Relaxed crystal structures

Cs4Co3O8 (P-4), relaxed in r2SCAN+U:
{"group": "P-4", "cell": {"a": 6.076, "c": 8.025}, "sites": [["Co", "1a", 0, 0, 0], ["Co", "2g", 0, 0.5, 0.2303], ["Cs", "1c", 0.5, 0.5, 0], ["Cs", "1b", 0, 0, 0.5], ["Cs", "2g", 0, 0.5, 0.7228], ["O", "4h", 0.0746, 0.2643, 0.0997], ["O", "4h", 0.2068, 0.5929, 0.355]]}

Rb3Co2O5 (P1), relaxed in r2SCAN+U:
{"group": "P1", "cell": {"a": 5.617, "b": 5.796, "c": 7.092, "alpha": 89.68, "beta": 107.89, "gamma": 56.34}, "sites": [["Co", "1a", 0, 0, 0], ["Co", "1a", 0.7835, 0.6038, 0.1914], ["O", "1a", 0.0153, 0.2077, 0.1871], ["O", "1a", 0.8123, 0.8369, 0.0227], ["O", "1a", 0.3922, 0.7113, 0.038], ["O", "1a", 0.814, 0.2067, 0.7527], ["O", "1a", 0.9269, 0.6302, 0.4393], ["Rb", "1a", 0.5528, 0.2302, 0.3493], ["Rb", "1a", 0.2122, 0.3834, 0.8368], ["Rb", "1a", 0.3762, 0.8086, 0.611]]}

Cs3Co2O5 (P1), relaxed in r2SCAN+U:
{"group": "P1", "cell": {"a": 5.825, "b": 5.931, "c": 7.546, "alpha": 87.9, "beta": 106.5, "gamma": 55.48}, "sites": [["Co", "1a", 0, 0, 0], ["Co", "1a", 0.7629, 0.607, 0.1818], ["O", "1a", 0.996, 0.2298, 0.1505], ["O", "1a", 0.8901, 0.8019, 0.0847], ["O", "1a", 0.3846, 0.7566, 0.0103], ["O", "1a", 0.774, 0.1793, 0.7591], ["O", "1a", 0.8601, 0.5799, 0.4267], ["Cs", "1a", 0.5416, 0.235, 0.3428], ["Cs", "1a", 0.1973, 0.3889, 0.8341], ["Cs", "1a", 0.3581, 0.8205, 0.5886]]}

CoFe3O6 (Cm), relaxed in r2SCAN+U:
{"group": "Cm", "cell": {"a": 12.404, "b": 3.058, "c": 5.968, "beta": 104.63}, "sites": [["Co", "2a", 0.0905, 0, 0.7946], ["Fe", "2a", 0.8954, 0, 0.1973], ["Fe", "2a", 0.3372, 0, 0.6782], ["Fe", "2a", 0.6463, 0, 0.3148], ["O", "2a", 0.1518, 0, 0.1045], ["O", "2a", 0.8261, 0, 0.8841], ["O", "2a", 0.4863, 0, 0.2501], ["O", "2a", 0.4976, 0, 0.7416], ["O", "2a", 0.8172, 0, 0.4303], ["O", "2a", 0.162, 0, 0.5569]]}

CoFe3O6 (P-1), relaxed in r2SCAN+U:
{"group": "P-1", "cell": {"a": 6.389, "b": 6.105, "c": 5.975, "alpha": 90, "beta": 104.24, "gamma": 76.18}, "sites": [["Co", "2i", 0.2025, 0.9496, 0.8009], ["Fe", "2i", 0.1909, 0.4521, 0.7975], ["Fe", "2i", 0.6919, 0.8267, 0.6817], ["Fe", "2i", 0.6911, 0.3277, 0.6812], ["O", "2i", 0.3249, 0.9189, 0.109], ["O", "2i", 0.3281, 0.4177, 0.1118], ["O", "2i", 0.9892, 0.7549, 0.2542], ["O", "2i", 0.9885, 0.2506, 0.2537], ["O", "2i", 0.6564, 0.0846, 0.4365], ["O", "2i", 0.6539, 0.5878, 0.437]]}

Cs3Co2O5 (Cm), relaxed in r2SCAN+U:
{"group": "Cm", "cell": {"a": 11.623, "b": 6.397, "c": 5.678, "beta": 105.26}, "sites": [["Co", "2a", 0.052, 0, 0.2], ["Co", "2a", 0.9283, 0, 0.7361], ["O", "4b", -0.0039, 0.2143, -0.0158], ["O", "2a", -0.0064, 0, 0.4719], ["O", "2a", 0.207, 0, 0.2874], ["O", "2a", 0.7745, 0, 0.6655], ["Cs", "2a", 0.9937, 0.5, 0.4785], ["Cs", "2a", 0.2612, 0, 0.8088], ["Cs", "2a", 0.7227, 0, 0.1414]]}

Rb3Co2O5 (Cm), relaxed in r2SCAN+U:
{"group": "Cm", "cell": {"a": 9.892, "b": 5.792, "c": 7.711, "beta": 89.7}, "sites": [["Rb", "2a", 0, 0, 0], ["Rb", "2a", 0.3235, 0, 0.3195], ["Rb", "2a", 0.6804, 0, 0.6465], ["Co", "2a", 0.6752, 0, 0.0851], ["Co", "2a", 0.3447, 0, 0.8874], ["O", "2a", 0.4971, 0, 1.0228], ["O", "4b", 0.7494, 0.2512, 0.9526], ["O", "2a", 0.74, 0, 0.2922], ["O", "2a", 0.3823, 0, 0.6671]]}
